Relaxed structures: Pnnm RuSb2(101) on Fm-3m Rb2PtCl6(100)

1 cell of RuSb2(101) on 1 of Rb2PtCl6(100), with [010] along [011]; the film is strained by +3.9% and +2.8% in the plane and −1.3% along its normal. The learned potential PET-MAD placed the film on the substrate, for up to three pairs of terminations. DFT then relaxed up to 6 Å on each side of the interface, with the rest of the substrate held and the rest of the film rigid, and the same atoms of each slab alone.

The interface (24 Cl, 4 Pt, 8 Rb, 16 Ru and 32 Sb atoms), relaxed in r2SCAN+rVV10:
84
Lattice="6.9548 0 0 0 6.9548 0 0 0 56" pbc="T T F"
Cl 3.47 3.472 6.989
Rb 3.469 6.95 7.308
Pt 3.479 3.473 9.345
Cl 1.82 1.824 9.377
Cl 5.141 1.831 9.365
Cl 1.814 5.113 9.37
Cl 5.136 5.121 9.366
Cl 3.482 3.474 11.676
Rb 0.003 3.474 11.829
Rb 3.479 6.95 11.886
Cl 0 6.952 12.002
Pt 0 0 14.338
Cl 1.65 1.65 14.338
Cl 5.305 1.65 14.338
Cl 1.65 5.305 14.338
Cl 5.305 5.305 14.338
Cl 0 0 16.671
Rb 3.477 0 16.797
Rb 0 3.477 16.797
Cl 3.477 3.477 16.923
Cl 1.828 1.828 19.256
Cl 5.127 1.828 19.256
Pt 3.477 3.477 19.256
Cl 1.828 5.127 19.256
Cl 5.127 5.127 19.256
Rb 3.308 0.083 21.572
Rb 0.027 3.509 21.614
Cl 3.504 3.477 21.632
Cl 5.849 6.097 23.234
Cl 2.017 5.243 23.863
Cl 1.127 1.545 23.954
Pt 0.326 6.507 25.018
Rb 3.246 3.22 25.858
Cl 6.555 4.487 26.139
Cl 5.484 0.79 26.152
Cl 1.805 6.905 26.819
Sb 5.559 0.882 28.76
Sb 6.934 4.333 28.813
Ru 1.015 6.837 29.177
Ru 4.624 3.302 29.321
Sb 2.101 2.287 29.495
Sb 3.565 5.739 29.509
Sb 5.562 2.474 31.53
Sb 0.122 5.971 31.479
Ru 1.108 1.512 31.9
Ru 4.568 5.007 31.923
Sb 3.576 0.483 32.4
Sb 2.1 3.971 32.384
Sb 0.121 0.604 34.225
Sb 5.573 4.07 34.216
Ru 1.109 3.081 34.711
Ru 4.585 6.56 34.71
Sb 3.608 2.099 35.2
Sb 2.087 5.56 35.196
Sb 0.121 2.161 37.009
Sb 5.573 5.627 36.999
Ru 4.585 1.162 37.494
Ru 1.109 4.638 37.494
Sb 2.087 0.163 37.98
Sb 3.608 3.656 37.984
Sb 5.573 0.229 39.783
Sb 0.121 3.718 39.793
Ru 4.585 2.719 40.278
Ru 1.109 6.195 40.278
Sb 2.087 1.72 40.764
Sb 3.608 5.213 40.768
Sb 5.573 1.787 42.567
Sb 0.121 5.275 42.576
Ru 1.109 0.798 43.062
Ru 4.585 4.277 43.061
Sb 2.087 3.277 43.547
Sb 3.608 6.771 43.552
Sb 5.582 3.403 45.381
Sb 0.11 6.879 45.385
Ru 1.088 2.366 45.834
Ru 4.604 5.845 45.834
Sb 3.581 1.407 46.261
Sb 2.112 4.879 46.258
Sb 0.098 1.54 48.294
Sb 5.586 5.021 48.298
Ru 4.485 0.516 48.475
Ru 1.209 3.99 48.472
Sb 3.556 2.95 48.994
Sb 2.134 6.428 48.987

The strained slab of Pnnm RuSb2(101) alone (16 Ru and 32 Sb atoms), relaxed in r2SCAN+rVV10:
48
Lattice="6.9548 0 0 0 6.9548 0 0 0 33.6" pbc="T T F"
Sb 5.622 0.912 6.693
Sb 0.056 4.39 6.696
Ru 4.683 3.356 7.17
Ru 0.994 6.834 7.171
Sb 2.105 2.328 7.427
Sb 3.573 5.806 7.428
Sb 5.568 2.489 9.405
Sb 0.109 5.971 9.409
Ru 1.117 1.523 9.837
Ru 4.561 5 9.837
Sb 3.576 0.49 10.308
Sb 2.1 3.968 10.304
Sb 0.114 0.604 12.142
Sb 5.566 4.07 12.132
Ru 1.102 3.082 12.627
Ru 4.578 6.561 12.627
Sb 3.601 2.1 13.117
Sb 2.08 5.561 13.113
Sb 0.114 2.162 14.925
Sb 5.566 5.628 14.916
Ru 4.578 1.163 15.41
Ru 1.102 4.639 15.411
Sb 2.08 0.163 15.896
Sb 3.601 3.657 15.901
Sb 5.566 0.23 17.7
Sb 0.114 3.719 17.709
Ru 4.578 2.72 18.194
Ru 1.102 6.196 18.195
Sb 2.08 1.72 18.68
Sb 3.601 5.214 18.684
Sb 5.566 1.787 20.483
Sb 0.114 5.276 20.493
Ru 1.102 0.799 20.978
Ru 4.578 4.277 20.978
Sb 2.08 3.278 21.464
Sb 3.601 6.771 21.468
Sb 5.575 3.404 23.297
Sb 0.103 6.88 23.301
Ru 1.082 2.367 23.751
Ru 4.597 5.846 23.75
Sb 3.574 1.408 24.178
Sb 2.106 4.879 24.174
Sb 0.091 1.541 26.21
Sb 5.579 5.022 26.214
Ru 4.478 0.516 26.392
Ru 1.202 3.991 26.388
Sb 3.549 2.951 26.91
Sb 2.127 6.429 26.904
